Relaxed structures from a DFT study of interstitial H in amorphous In-Ga-Zn oxide (In:Ga:Zn = 3:2:1)

They can include metastable forms and reference structures, such as a clean host or a free molecule. Learned potentials proposed many of the starting structures, and made any amorphous part.

A periodic cell (Ga24HIn36O102Zn12, charge +1), relaxed in r2SCAN:
175
Lattice="12.9878 0 0 0 12.9878 0 0 0 12.9878" pbc="T T T"
O 0.657 11.866 0.125
In 0.311 4.458 0.226
O 9.026 9.447 0.437
Ga 10.329 0.405 0.509
O 0.642 2.455 0.823
O 12.345 9.498 0.761
In 2.691 11.97 0.823
O 2.905 5.785 0.963
Ga 0.459 8.075 0.983
Ga 4.226 4.46 1.097
O 5.448 0.597 1.181
In 7.396 1.421 1.24
O 10.604 6.878 1.309
O 6.608 8.124 1.369
O 7.488 3.562 1.468
O 5.637 5.58 1.471
O 0.142 6.277 1.493
Ga 12.486 11.238 1.545
O 11.58 4.104 1.576
In 8.628 7.51 1.55
In 5.856 10.152 1.597
O 9.591 1.593 1.8
O 11.651 12.981 1.894
O 3.911 10.843 2.043
Zn 9.12 10.307 2.182
O 7.515 11.303 2.222
In 11.841 2.186 2.295
In 2.054 2.472 2.338
Ga 11.53 5.728 2.423
O 1.611 8.348 2.381
O 4.025 3.227 2.495
O 2.756 0.459 2.592
In 1.972 6.346 2.838
O 10.902 10.643 2.763
O 0.841 10.995 2.848
Ga 7.318 4.47 3.045
In 5.608 7.138 3.032
In 4.799 0.7 3.139
O 1.485 4.347 3.142
O 7.735 6.273 3.146
O 8.946 8.548 3.393
O 6.942 1.238 3.563
O 0.495 1.739 3.591
O 5.322 9.262 3.604
Zn 9.096 1.732 3.687
Zn 10.834 12.327 3.727
O 3.858 6.384 3.913
O 12.367 8.104 3.94
Ga 0.88 9.34 3.852
Ga 3.827 10.504 3.885
In 1.301 12.736 4.014
Zn 4.075 4.368 4.132
In 7.365 12.076 4.148
O 8.501 3.541 4.17
O 11.012 5.555 4.197
O 10.949 2.499 4.288
O 5.287 11.901 4.282
O 6 4.376 4.392
In 10.708 9.176 4.37
O 9.204 12.97 4.543
O 2.644 9.169 4.647
Ga 8.298 7.234 4.75
Ga 10.103 4.073 4.928
O 12.365 12.663 4.877
Zn 1.178 4.409 5.033
O 2.87 11.725 5.031
O 4.652 1.498 5.094
O 1.235 6.387 5.063
O 6.448 7.553 5.24
Ga 6.103 9.386 5.345
In 6.601 2.53 5.422
Zn 12.303 6.765 5.366
O 7.602 10.407 5.419
O 0.254 10.11 5.544
In 12.426 1.728 5.618
O 2.967 3.74 5.638
O 10.488 10.768 5.675
In 2.948 7.368 5.77
O 1.523 0.983 5.94
Ga 3.103 1.921 5.923
O 8.205 5.715 5.924
O 9.507 8.05 5.965
O 0.022 3.654 6.316
Ga 12.075 11.438 6.284
Zn 4.602 12.166 6.271
Zn 9.222 0.249 6.505
In 6.156 5.677 6.471
O 4.875 10.097 6.478
O 8.246 1.933 6.613
In 2.011 10.498 6.592
O 10.263 3.853 6.786
O 11.113 0.531 6.926
O 4.113 6.066 6.878
In 9.018 9.883 6.955
O 5.754 3.609 7.069
O 11.511 6.343 7.087
Ga 11.876 4.574 7.414
O 2.541 8.668 7.4
O 5.877 0.035 7.491
In 9.406 6.235 7.522
In 3.677 4.169 7.685
O 0.236 11.677 7.74
O 3.318 1.902 7.78
O 3.095 11.904 7.853
O 8.789 11.884 7.851
In 1.641 0.43 8.029
Ga 8.885 2.927 8.046
Zn 4.339 9.601 8.226
O 0.029 1.746 8.393
O 7.391 9.566 8.379
O 10.669 9.987 8.377
O 6.204 6.198 8.635
Ga 11.369 0.897 8.688
In 5.289 1.666 8.703
O 8.59 4.627 8.691
In 6.787 11.631 8.732
O 2.069 4.223 9.071
O 9.378 7.528 9.127
O 12.14 4.389 9.229
Zn 1.82 8.403 9.203
O 10.101 2.076 9.347
O 7.289 2.315 9.278
Ga 0.594 3.209 9.352
O 0.212 7.395 9.401
Ga 9.759 11.323 9.418
O 4.721 3.643 9.547
In 11.377 8.359 9.483
Ga 0.038 11.326 9.635
In 6.739 4.396 9.657
O 3.89 8.402 9.697
O 5.055 10.822 9.678
Ga 5.106 7.049 9.79
Ga 8.029 8.582 9.812
O 1.672 10.278 9.784
O 11.294 12.381 9.763
In 3.228 11.959 10.18
O 1.182 12.855 10.159
O 8.117 12.334 10.331
O 4.547 0.642 10.388
Zn 0 5.872 10.494
O 9.112 9.941 10.69
O 6.518 8.003 10.815
O 12.264 10.011 10.774
In 3.183 4.27 10.89
In 8.15 1.387 10.979
O 0.309 2.769 11.102
In 11.064 3.066 11.128
O 4.084 6.139 11.087
In 4.795 9.59 11.431
O 10.94 7.598 11.483
O 6.534 4.979 11.65
O 9.076 3.185 11.743
O 1.497 5.383 11.709
Zn 1.248 9.976 11.748
H 11.117 11.984 11.799
O 11.626 4.992 11.879
O 3.144 10.827 12.013
In 0.648 0.918 12.154
In 8.13 11.156 12.222
O 11.425 1.303 12.296
In 4.676 1.446 12.35
O 6.68 2.165 12.27
In 10.831 9.484 12.317
Ga 2.879 6.923 12.431
O 1.454 8.122 12.405
Ga 10.383 6.205 12.526
O 2.727 0.693 12.629
O 3.856 3.392 12.633
O 6.185 10.641 12.592
O 10.662 11.638 12.59
Ga 7.793 4.133 12.707
In 6.078 6.781 12.678
O 4.371 8.059 12.809
O 8.53 0.15 12.88
O 8.57 5.964 12.93

A periodic cell (Ga24HIn36O102Zn12, charge +1), relaxed in HSE06:
175
Lattice="12.9878 0 0 0 12.9878 0 0 0 12.9878" pbc="T T T"
In 0.3 4.455 0.201
O 0.642 11.977 0.232
O 9.031 9.45 0.423
Ga 10.294 0.405 0.533
O 0.679 2.479 0.823
O 12.363 9.516 0.769
In 2.681 11.971 0.81
O 2.888 5.777 0.952
Ga 0.452 8.074 0.997
Ga 4.221 4.466 1.085
O 5.455 0.633 1.203
In 7.388 1.442 1.225
O 10.587 6.847 1.315
O 5.608 5.615 1.434
O 6.613 8.127 1.361
O 7.465 3.588 1.466
O 0.129 6.266 1.479
O 11.587 4.066 1.554
In 8.624 7.503 1.552
In 5.864 10.154 1.591
Ga 12.474 11.258 1.58
O 9.502 1.57 1.797
O 11.596 0.015 1.944
O 3.914 10.852 2.015
Zn 9.114 10.301 2.164
O 7.506 11.292 2.23
In 11.87 2.167 2.285
In 2.06 2.474 2.355
Ga 11.531 5.687 2.398
O 1.591 8.317 2.402
O 4.007 3.253 2.486
O 2.771 0.468 2.606
In 1.967 6.319 2.827
O 10.885 10.649 2.773
O 0.816 10.986 2.891
In 5.605 7.139 3.012
O 1.47 4.339 3.147
Ga 7.348 4.461 3.068
In 4.808 0.689 3.152
O 7.713 6.277 3.15
O 8.933 8.54 3.38
O 6.935 1.24 3.607
O 0.504 1.712 3.583
O 5.323 9.268 3.578
Zn 9.086 1.726 3.691
Zn 10.84 12.317 3.779
O 3.861 6.378 3.884
Ga 0.888 9.331 3.872
Ga 3.831 10.507 3.854
O 12.358 8.141 3.977
In 1.314 12.733 4.018
Zn 4.095 4.367 4.136
In 7.373 12.079 4.138
O 8.547 3.558 4.168
O 11.058 5.523 4.175
O 10.969 2.468 4.26
O 5.302 11.892 4.269
O 6.019 4.341 4.39
In 10.674 9.167 4.354
O 2.673 9.163 4.628
O 9.196 12.962 4.561
Ga 8.259 7.251 4.759
Ga 10.161 4.044 4.909
O 12.389 12.638 4.917
Zn 1.196 4.41 5.046
O 2.887 11.722 5.009
O 4.652 1.467 5.11
O 1.246 6.388 5.056
O 6.416 7.571 5.225
Ga 6.098 9.407 5.321
In 6.587 2.519 5.442
Zn 12.309 6.763 5.356
O 7.604 10.414 5.411
In 12.434 1.712 5.611
O 2.977 3.725 5.639
O 0.33 10.077 5.596
In 2.963 7.353 5.737
O 10.531 10.738 5.686
O 1.532 0.983 5.939
Ga 3.11 1.914 5.934
O 9.485 8.07 5.947
O 8.161 5.763 5.956
O 12.982 3.646 6.284
Ga 12.135 11.367 6.278
Zn 4.633 12.179 6.26
Zn 9.223 0.274 6.516
In 6.142 5.68 6.488
O 4.886 10.113 6.475
O 8.226 1.95 6.632
In 2.097 10.486 6.573
O 10.252 3.882 6.772
O 4.102 6.038 6.843
O 11.085 0.655 6.924
In 9.024 9.896 6.949
O 5.741 3.619 7.06
O 11.497 6.336 7.068
Ga 11.877 4.572 7.399
O 2.591 8.648 7.366
O 5.874 0.033 7.526
In 9.408 6.229 7.519
In 3.686 4.156 7.686
O 3.326 1.889 7.785
O 0.206 11.712 7.756
O 3.086 11.908 7.846
O 8.796 11.882 7.847
In 1.634 0.42 8.019
Ga 8.892 2.937 8.052
Zn 4.379 9.595 8.23
O 0.055 1.739 8.414
O 7.405 9.583 8.383
O 10.658 9.979 8.393
O 6.163 6.181 8.641
Ga 11.377 0.923 8.685
In 5.278 1.656 8.732
O 8.575 4.632 8.683
In 6.796 11.633 8.738
O 2.089 4.181 9.083
O 9.381 7.528 9.119
Zn 1.814 8.393 9.127
O 12.181 4.409 9.199
O 7.278 2.319 9.291
O 10.12 2.11 9.361
Ga 0.592 3.202 9.37
O 0.193 7.42 9.41
Ga 9.761 11.335 9.411
O 4.726 3.638 9.543
In 11.364 8.372 9.502
Ga 0.036 11.343 9.634
In 6.735 4.395 9.654
O 3.905 8.405 9.694
O 1.664 10.265 9.728
O 5.055 10.831 9.685
Ga 5.11 7.051 9.812
Ga 8.043 8.591 9.808
O 11.283 12.4 9.753
In 3.221 11.96 10.171
O 1.192 12.839 10.169
O 8.099 12.344 10.321
O 4.534 0.635 10.404
Zn 0.014 5.858 10.46
O 9.11 9.962 10.688
O 6.532 8.002 10.807
O 12.281 10.031 10.789
In 3.197 4.269 10.885
In 8.116 1.387 10.987
O 0.255 2.745 11.106
O 4.067 6.137 11.084
In 11.037 3.044 11.176
In 4.783 9.602 11.426
O 10.923 7.632 11.495
O 6.549 4.998 11.636
Zn 1.277 9.866 11.649
O 1.486 5.347 11.69
O 9.051 3.171 11.76
H 11.135 12.001 11.839
O 11.6 4.99 11.868
O 3.102 10.812 11.989
In 0.652 0.933 12.188
In 8.114 11.154 12.203
O 6.66 2.152 12.272
In 10.846 9.51 12.335
O 11.418 1.321 12.367
In 4.667 1.447 12.361
Ga 2.892 6.915 12.437
O 1.454 8.085 12.424
Ga 10.38 6.221 12.516
O 2.737 0.686 12.629
O 3.869 3.397 12.618
O 6.182 10.628 12.588
O 10.678 11.649 12.62
Ga 7.793 4.159 12.712
In 6.089 6.796 12.671
O 4.38 8.06 12.777
O 8.514 0.133 12.857
O 8.569 5.981 12.923

A periodic cell (Ga24HIn36O102Zn12, charge -1), relaxed in r2SCAN:
175
Lattice="12.9878 0 0 0 12.9878 0 0 0 12.9878" pbc="T T T"
In 0.304 4.494 0.204
O 0.584 12.057 0.204
O 10.654 11.479 0.287
O 8.955 9.363 0.402
Ga 10.279 0.3 0.589
O 0.902 2.551 0.712
O 12.41 9.49 0.695
O 2.876 5.726 0.913
In 2.578 11.874 0.875
Ga 0.47 8.057 0.95
Ga 4.25 4.457 1.075
O 5.468 0.582 1.185
In 7.405 1.399 1.274
O 10.564 6.802 1.291
O 6.585 8.149 1.412
O 7.456 3.575 1.483
O 5.618 5.61 1.456
O 0.155 6.278 1.498
Ga 12.333 11.281 1.478
O 11.662 4.086 1.593
In 8.642 7.579 1.608
In 5.894 10.162 1.649
O 9.472 1.517 1.828
Zn 9.327 10.59 1.872
O 3.935 10.843 2.048
O 11.635 0.031 2.127
In 11.87 2.131 2.171
O 1.638 8.353 2.334
O 7.577 11.26 2.258
In 2.113 2.513 2.359
Ga 11.543 5.725 2.407
O 2.768 0.463 2.504
O 4.087 3.235 2.484
O 0.84 10.996 2.732
In 2.004 6.366 2.814
O 10.938 10.6 2.862
In 5.62 7.13 3.048
In 4.801 0.637 3.134
Ga 7.324 4.47 3.063
O 7.693 6.271 3.149
O 1.589 4.376 3.171
O 0.531 1.766 3.537
O 8.953 8.468 3.485
O 6.936 1.206 3.591
O 5.318 9.251 3.643
Zn 9.128 1.709 3.719
Ga 0.843 9.362 3.774
Zn 10.825 12.313 3.809
O 3.867 6.388 3.918
O 12.347 8.105 3.877
Ga 3.819 10.473 3.874
In 1.276 12.738 3.915
O 8.531 3.54 4.149
Zn 4.083 4.365 4.13
O 10.98 2.485 4.241
O 11.041 5.562 4.173
In 7.392 12.031 4.172
O 5.305 11.873 4.291
O 6.007 4.363 4.407
In 10.682 9.171 4.401
O 2.608 9.154 4.618
O 9.191 12.961 4.605
Ga 8.28 7.234 4.777
Ga 10.154 4.063 4.87
O 2.839 11.72 4.922
O 12.41 12.665 4.886
Zn 1.214 4.434 5.038
O 1.251 6.406 5.049
O 4.651 1.49 5.05
Zn 12.327 6.8 5.324
O 6.424 7.536 5.278
In 6.611 2.503 5.396
Ga 6.082 9.364 5.4
O 0.19 10.112 5.467
O 7.577 10.392 5.479
In 12.466 1.724 5.582
O 2.986 3.728 5.65
O 10.478 10.768 5.714
In 2.968 7.366 5.775
O 1.555 0.963 5.898
Ga 3.119 1.902 5.904
O 8.198 5.717 5.915
O 9.468 8.062 6.051
O 0.012 3.667 6.248
Ga 12.058 11.478 6.296
Zn 4.602 12.136 6.255
In 6.173 5.651 6.509
O 4.833 10.068 6.498
In 1.962 10.475 6.476
Zn 9.203 0.271 6.558
O 8.274 1.976 6.601
O 10.279 3.955 6.722
O 11.126 0.49 6.882
O 4.113 6.037 6.891
O 5.758 3.558 7.049
O 11.546 6.405 7.046
In 9.01 9.912 7.004
Ga 11.911 4.628 7.356
O 2.464 8.661 7.357
O 5.903 0.015 7.464
In 9.437 6.281 7.486
O 3.392 1.829 7.75
In 3.702 4.125 7.691
O 0.266 11.647 7.714
O 3.125 11.798 7.715
O 8.771 11.912 7.89
In 1.728 0.361 7.998
Ga 8.958 3 7.997
O 0.113 1.706 8.268
Zn 4.125 9.864 8.286
O 7.377 9.59 8.43
O 10.651 10.013 8.427
Ga 11.417 0.951 8.624
O 8.565 4.688 8.613
O 6.211 6.188 8.649
In 5.39 1.688 8.662
In 6.723 11.619 8.769
O 10.335 2.338 9.116
O 2.116 4.03 9.089
O 12.287 4.495 9.126
O 9.375 7.533 9.146
Zn 1.804 8.406 9.156
O 7.372 2.326 9.289
Ga 0.542 3.152 9.315
O 4.795 3.64 9.527
O 0.196 7.432 9.45
In 11.358 8.38 9.522
Ga 9.755 11.39 9.45
Ga 0.043 11.357 9.621
In 6.817 4.404 9.716
Ga 5.079 7.073 9.739
O 3.885 8.452 9.65
O 1.669 10.289 9.746
O 11.327 12.429 9.694
Ga 8.039 8.594 9.835
O 4.943 10.932 9.791
O 1.21 12.875 10.126
O 7.995 12.268 10.347
O 4.645 0.711 10.379
Zn 12.98 5.839 10.459
In 3.201 12.127 10.519
O 9.144 9.972 10.722
O 6.51 8.017 10.805
O 12.273 10.051 10.788
In 3.233 4.197 10.864
O 3.963 6.133 10.92
In 8.203 1.373 11.014
O 0.079 2.595 10.996
H 9.962 1.054 11.103
In 10.937 2.93 11.276
In 4.712 9.555 11.434
O 10.908 7.644 11.515
O 8.976 3.481 11.623
O 1.484 5.268 11.638
Zn 1.203 9.783 11.619
O 6.416 4.99 11.681
O 11.577 4.971 11.863
O 2.999 10.673 12.1
In 0.653 0.953 12.213
In 8.015 11.116 12.199
O 6.743 2.17 12.299
In 10.815 9.578 12.315
O 2.83 0.464 12.419
In 4.745 1.432 12.362
Ga 2.885 6.837 12.36
O 1.433 7.988 12.354
Ga 10.313 6.207 12.484
O 3.891 3.347 12.629
O 6.084 10.61 12.617
Ga 7.71 4.178 12.737
In 6.173 6.837 12.696
O 4.368 7.964 12.752
O 11.513 1.517 12.867
O 8.459 6.082 12.924
O 8.463 0.02 12.952

A periodic cell (Ga24HIn36O102Zn12, charge -1), relaxed in HSE06:
175
Lattice="12.9878 0 0 0 12.9878 0 0 0 12.9878" pbc="T T T"
In 0.301 4.496 0.193
O 10.671 11.483 0.302
O 0.604 12.099 0.258
O 8.964 9.363 0.403
Ga 10.273 0.301 0.598
O 0.934 2.571 0.695
O 12.412 9.493 0.704
O 2.863 5.745 0.902
In 2.601 11.9 0.869
Ga 0.469 8.058 0.955
Ga 4.235 4.478 1.063
O 5.468 0.634 1.202
In 7.408 1.417 1.262
O 10.543 6.768 1.303
O 5.595 5.639 1.417
O 6.591 8.147 1.408
O 7.447 3.593 1.481
O 0.14 6.276 1.482
Ga 12.332 11.287 1.494
O 11.68 4.059 1.581
In 8.64 7.58 1.61
In 5.905 10.15 1.64
O 9.449 1.512 1.828
Zn 9.324 10.61 1.848
O 3.949 10.851 2.027
O 11.612 0.031 2.144
In 11.867 2.118 2.179
O 7.566 11.243 2.269
In 2.102 2.515 2.365
Ga 11.545 5.692 2.392
O 1.614 8.324 2.357
O 2.781 0.471 2.513
O 4.048 3.273 2.471
In 1.994 6.342 2.809
O 0.817 10.985 2.758
O 10.913 10.6 2.874
In 5.616 7.124 3.029
In 4.81 0.622 3.145
Ga 7.349 4.46 3.08
O 1.542 4.37 3.161
O 7.665 6.269 3.152
O 0.533 1.737 3.52
O 8.945 8.437 3.489
O 6.939 1.201 3.612
O 5.318 9.248 3.626
Zn 9.115 1.698 3.72
Ga 0.839 9.352 3.787
Ga 3.824 10.467 3.848
Zn 10.836 12.304 3.837
O 3.866 6.378 3.891
O 12.331 8.129 3.919
In 1.283 12.727 3.911
O 8.567 3.548 4.144
Zn 4.102 4.362 4.137
O 10.992 2.454 4.229
O 11.076 5.526 4.16
In 7.397 12.024 4.165
O 5.317 11.868 4.289
O 6.024 4.324 4.402
In 10.648 9.165 4.39
O 2.627 9.142 4.604
O 9.185 12.946 4.612
Ga 8.248 7.237 4.789
Ga 10.194 4.035 4.86
O 2.846 11.709 4.889
O 12.429 12.645 4.905
Zn 1.22 4.425 5.042
O 1.256 6.396 5.047
O 4.65 1.478 5.05
Zn 12.327 6.784 5.321
O 6.399 7.543 5.275
In 6.598 2.491 5.409
Ga 6.076 9.37 5.387
O 0.243 10.096 5.495
O 7.574 10.391 5.476
In 12.472 1.704 5.576
O 2.986 3.709 5.645
O 10.51 10.74 5.73
In 2.969 7.348 5.753
O 1.562 0.956 5.894
Ga 3.125 1.889 5.911
O 8.166 5.741 5.94
O 9.439 8.072 6.055
O 12.974 3.651 6.224
Ga 12.104 11.427 6.286
Zn 4.629 12.128 6.26
In 2.023 10.453 6.444
In 6.16 5.652 6.523
O 4.839 10.07 6.499
Zn 9.213 0.286 6.561
O 8.248 1.978 6.616
O 10.27 3.938 6.713
O 11.122 0.554 6.873
O 4.101 6.006 6.851
O 5.743 3.562 7.041
O 11.52 6.372 7.031
In 9.009 9.923 7.003
Ga 11.897 4.603 7.349
O 2.482 8.637 7.332
O 5.895 0.017 7.503
In 9.428 6.291 7.487
In 3.7 4.113 7.685
O 0.255 11.657 7.723
O 3.118 11.787 7.683
O 3.395 1.812 7.751
O 8.781 11.914 7.892
In 1.723 0.336 7.984
Ga 8.961 3.008 7.994
O 0.132 1.691 8.284
Zn 4.13 9.887 8.3
O 7.389 9.616 8.443
O 10.632 9.998 8.441
Ga 11.422 0.965 8.619
O 8.552 4.693 8.602
O 6.175 6.185 8.647
In 5.382 1.694 8.682
In 6.737 11.631 8.783
O 10.325 2.337 9.127
O 2.128 4.003 9.092
O 12.312 4.479 9.106
O 9.372 7.535 9.149
Zn 1.768 8.404 9.101
O 7.355 2.342 9.304
Ga 0.551 3.134 9.326
Ga 9.766 11.392 9.443
O 4.789 3.653 9.518
O 0.161 7.437 9.45
In 11.341 8.392 9.55
Ga 0.047 11.356 9.618
In 6.805 4.414 9.701
O 3.906 8.473 9.651
O 1.641 10.258 9.729
O 11.326 12.437 9.679
Ga 5.086 7.092 9.757
Ga 8.05 8.609 9.837
O 4.939 10.97 9.803
O 1.242 12.855 10.118
O 7.988 12.291 10.348
O 4.647 0.743 10.405
Zn 12.98 5.826 10.439
In 3.22 12.174 10.552
O 9.138 9.996 10.728
O 6.526 8.019 10.8
O 12.26 10.066 10.798
In 3.235 4.223 10.855
O 3.951 6.152 10.923
In 8.203 1.392 11.008
O 0.054 2.562 10.992
H 9.956 1.056 11.127
In 10.932 2.92 11.301
In 4.705 9.58 11.424
O 10.886 7.664 11.531
O 1.469 5.247 11.624
Zn 1.214 9.768 11.594
O 8.988 3.48 11.652
O 6.443 5.01 11.66
O 11.566 4.971 11.864
O 2.998 10.699 12.087
In 0.657 0.968 12.242
In 8.005 11.13 12.181
O 6.754 2.163 12.302
In 10.819 9.592 12.33
O 2.842 0.484 12.429
In 4.751 1.468 12.376
Ga 2.905 6.865 12.37
O 1.447 7.996 12.37
Ga 10.311 6.213 12.487
O 3.911 3.378 12.604
O 6.095 10.596 12.614
Ga 7.717 4.2 12.738
In 6.185 6.85 12.685
O 4.39 7.985 12.728
O 11.515 1.515 12.89
O 8.457 6.097 12.924
O 8.465 0.001 12.967

A periodic cell (Ga24HIn36O102Zn12, charge -1), relaxed in r2SCAN:
175
Lattice="12.9878 0 0 0 12.9878 0 0 0 12.9878" pbc="T T T"
O 0.656 11.828 0.05
O 8.235 6.117 0.068
In 0.432 4.509 0.325
O 10.729 11.53 0.258
Ga 10.48 0.419 0.362
O 8.978 9.419 0.378
O 0.731 2.478 0.801
O 12.329 9.429 0.796
In 2.623 11.833 0.881
In 7.464 1.344 1.024
O 2.861 5.695 0.964
Ga 0.48 8.054 0.958
Ga 4.241 4.411 1.088
O 10.487 6.696 1.129
O 5.538 0.544 1.209
O 7.424 3.497 1.408
O 6.564 8.171 1.413
Ga 12.404 11.268 1.419
O 5.609 5.554 1.498
O 0.106 6.293 1.549
O 11.599 4.05 1.572
In 8.63 7.603 1.565
In 5.944 10.19 1.632
O 9.47 1.359 1.716
Zn 9.387 10.747 1.751
O 11.81 0.187 1.911
O 3.948 10.759 2.034
O 7.621 11.363 2.159
In 2.15 2.41 2.309
Ga 11.437 5.697 2.338
In 12.016 2.229 2.35
O 1.631 8.334 2.367
O 4.084 3.183 2.52
O 2.812 0.402 2.629
O 0.866 11.021 2.747
In 1.966 6.327 2.839
O 10.963 10.724 2.817
Ga 7.287 4.434 2.993
In 5.619 7.133 3.034
In 4.86 0.686 3.148
O 1.499 4.309 3.093
O 7.669 6.242 3.147
O 8.994 8.41 3.451
Zn 9.063 1.726 3.59
Zn 10.905 12.472 3.638
O 6.935 1.209 3.708
O 0.633 1.771 3.67
O 5.361 9.239 3.657
Ga 0.895 9.369 3.8
O 3.862 6.363 3.899
Ga 3.873 10.467 3.882
O 8.567 3.547 4.041
O 12.374 8.157 3.986
In 1.318 12.704 4.017
Zn 4.095 4.357 4.134
In 7.441 12.044 4.12
O 11.007 5.547 4.151
O 5.349 11.85 4.23
O 10.988 2.478 4.261
In 10.676 9.227 4.293
O 6.019 4.299 4.398
O 9.262 12.978 4.504
O 2.661 9.152 4.628
Ga 8.333 7.16 4.748
Ga 10.11 4.051 4.897
O 12.373 12.684 4.879
Zn 1.17 4.361 4.989
O 1.22 6.348 5.038
O 2.921 11.701 5.022
O 4.587 1.377 5.157
Zn 12.274 6.741 5.334
O 6.496 7.526 5.3
Ga 6.149 9.359 5.38
O 7.651 10.381 5.4
In 6.54 2.449 5.456
O 0.338 10.194 5.484
In 12.431 1.719 5.648
O 2.963 3.708 5.61
In 2.937 7.342 5.737
O 10.524 10.727 5.703
Ga 3.042 1.898 5.942
O 8.246 5.632 5.905
O 1.495 0.915 5.994
O 9.52 7.979 6.017
Zn 4.603 12.21 6.193
O 0.057 3.627 6.341
Ga 12.105 11.425 6.253
Zn 9.244 0.226 6.456
In 6.181 5.639 6.455
O 4.947 10.113 6.524
O 8.248 1.909 6.563
In 2.052 10.496 6.599
O 10.29 3.779 6.764
O 4.134 6.054 6.809
O 11.096 0.595 6.944
In 9.058 9.824 6.942
O 5.727 3.597 7.064
O 11.53 6.255 7.089
O 2.552 8.64 7.377
O 5.842 0.035 7.47
Ga 11.883 4.496 7.458
In 9.419 6.225 7.515
In 3.66 4.191 7.673
O 0.211 11.659 7.743
O 3.241 1.911 7.802
O 8.778 11.842 7.767
O 3.082 11.899 7.856
Ga 8.851 2.913 7.982
In 1.614 0.409 8.082
Zn 4.36 9.485 8.214
O 7.406 9.504 8.34
O 10.668 9.956 8.396
O 0.005 1.734 8.471
O 8.55 4.597 8.639
O 6.162 6.137 8.629
In 6.738 11.546 8.606
Ga 11.326 0.925 8.719
In 5.198 1.602 8.739
O 2.008 4.426 8.921
O 9.381 7.495 9.143
O 7.241 2.279 9.199
Zn 1.822 8.345 9.186
Ga 0.712 3.204 9.326
O 12.12 4.239 9.308
O 10.008 2.076 9.37
O 0.198 7.358 9.389
Ga 9.721 11.322 9.367
O 4.653 3.559 9.534
In 11.375 8.35 9.522
In 6.681 4.324 9.627
Ga 12.971 11.325 9.637
O 3.869 8.319 9.692
O 1.639 10.225 9.745
O 5.054 10.729 9.658
O 11.236 12.376 9.717
Ga 5.072 6.946 9.829
Ga 8.018 8.543 9.798
In 3.205 11.831 10.136
O 8.019 12.258 10.189
O 1.161 12.784 10.168
O 4.418 0.561 10.376
Zn 0.044 5.886 10.553
O 9.113 9.937 10.665
In 8.15 1.328 10.844
O 6.509 7.97 10.79
O 12.264 10.026 10.787
In 3.057 4.075 10.888
O 1.294 2.695 10.97
O 4.038 5.98 11.025
In 10.88 3.261 11.1
H 9.589 5.355 11.076
In 4.783 9.515 11.442
O 11.017 7.665 11.512
O 6.509 4.883 11.607
O 1.544 5.417 11.728
Zn 1.23 9.94 11.725
O 8.99 3.066 11.886
O 11.849 4.938 11.926
O 3.131 10.75 12.005
In 0.775 0.941 12.097
O 11.568 1.455 12.141
O 6.611 1.916 12.122
In 8.05 11.146 12.098
Ga 10.262 6.165 12.265
In 10.839 9.577 12.314
In 4.642 1.335 12.361
Ga 2.876 6.804 12.366
O 1.489 8.09 12.396
O 8.703 0.111 12.581
O 6.145 10.637 12.585
O 3.898 3.318 12.659
Ga 7.81 4.236 12.728
In 6.155 6.739 12.705
O 4.386 7.92 12.74
O 2.758 0.602 12.783
